Relaxed point defects in Nb2C (Pnma)

Each is one defect in a periodic cell, named by the atoms that it adds and removes. Nearby atoms may have rearranged, and its site needn't be the most stable one. Unless it was free, the lattice is the bulk crystal's, which may come from another functional.

Ca in place of one Nb atom (C24CaNb47), relaxed in LDA:
72
Lattice="0 0 -9.8364 0 9.172 4.9182 10.8074 0 0" pbc="T T T"
Nb 5.893 0.764 -8.587
Nb 8.6 2.307 -8.56
Ca 0.503 0.764 -8.437
C 4.042 0.764 -7.442
C 4.057 3.821 -7.423
C 6.758 2.294 -7.34
Nb 4.921 2.289 -6.174
Nb 2.2 3.788 -6.228
Nb 4.921 5.344 -6.172
Nb 2.287 0.764 -6.11
Nb 7.628 0.764 -6.094
Nb 10.304 2.323 -6.074
Nb 7.597 3.823 -6.078
Nb 10.316 5.347 -6.137
Nb 7.609 6.873 -6.086
C 1.35 5.326 -4.968
C 1.396 8.333 -5.017
C 9.457 0.764 -4.853
C 1.339 2.293 -4.929
C 9.449 3.821 -4.864
C 9.464 6.873 -4.885
Nb 3.208 5.346 -3.769
Nb 3.218 8.39 -3.784
Nb 0.476 0.764 -3.687
Nb 5.881 0.764 -3.68
Nb 3.193 2.295 -3.744
Nb 0.485 3.821 -3.695
Nb 5.885 3.823 -3.675
Nb 0.501 6.864 -3.736
Nb 5.895 6.881 -3.679
Nb 8.592 2.289 -3.607
Nb 8.597 5.346 -3.628
Nb 8.6 8.393 -3.641
C 4.047 0.764 -2.498
C 4.064 3.827 -2.509
C 4.057 6.88 -2.505
C 6.737 2.3 -2.421
C 6.752 5.351 -2.424
C 6.758 8.407 -2.422
Nb 2.179 0.764 -1.286
Nb 2.211 3.885 -1.326
Nb 4.921 5.357 -1.254
Nb 2.2 6.912 -1.31
Nb 4.921 8.411 -1.256
Nb 7.565 0.764 -1.179
Nb 4.911 2.297 -1.249
Nb 10.333 2.273 -1.194
Nb 7.609 3.828 -1.168
Nb 10.316 5.353 -1.219
Nb 7.597 6.878 -1.16
Nb 10.304 8.378 -1.156
C 1.396 2.368 -0.099
C 1.35 5.375 -0.05
C 9.376 0.764 0.005
C 9.464 3.828 0.033
C 1.339 8.408 -0.011
C 9.449 6.88 0.054
Nb 3.218 2.31 1.135
Nb 3.208 5.355 1.149
Nb 0.501 3.836 1.182
Nb 5.895 3.82 1.239
Nb 0.485 6.88 1.224
Nb 5.885 6.878 1.243
Nb 3.193 8.406 1.174
Nb 8.597 5.354 1.29
Nb 8.592 8.412 1.311
C 4.064 6.874 2.409
C 6.752 5.35 2.495
C 6.737 8.4 2.497
Nb 2.211 6.816 3.592
Nb 4.911 8.404 3.669
Nb 10.333 8.428 3.724
